Relaxed structures: Pm-3m LaZn(110) on F-43m HoAuSn(110)

3 cells of LaZn(110) on 2 of HoAuSn(110), with [1-11] along [001]; the film is strained by +2.6% and +2.6% in the plane and −2.2% along its normal. The learned potential PET-MAD placed the film on the substrate, for up to three pairs of terminations. DFT then relaxed up to 6 Å on each side of the interface, with the rest of the substrate held and the rest of the film rigid, and the same atoms of each slab alone.

The strained slab of Pm-3m LaZn(110) alone (15 La and 15 Zn atoms), relaxed in r2SCAN+rVV10:
30
Lattice="0 6.6378 0 -9.3873 0 0 0 0 24" pbc="T T F"
La -3.379 1.149 6.882
La -6.508 3.362 6.882
La -0.25 5.575 6.882
Zn -6.508 0.043 6.978
Zn -0.25 2.255 6.978
Zn -3.379 4.468 6.978
Zn -1.812 0.046 9.33
Zn -4.941 2.259 9.33
Zn -8.07 4.471 9.33
La -8.07 1.15 9.452
La -1.812 3.362 9.452
La -4.941 5.575 9.452
Zn -6.511 0.04 11.997
La -3.382 1.146 11.997
Zn -0.253 2.252 11.997
La -6.511 3.359 11.997
Zn -3.382 4.465 11.997
La -0.253 5.571 11.997
La -8.066 1.148 14.511
La -1.808 3.361 14.511
La -4.937 5.573 14.511
Zn -1.81 0.046 14.624
Zn -4.939 2.258 14.624
Zn -8.068 4.471 14.624
Zn -6.506 0.04 17.021
Zn -0.248 2.252 17.021
Zn -3.377 4.465 17.021
La -3.382 1.15 17.073
La -6.511 3.362 17.073
La -0.253 5.575 17.073
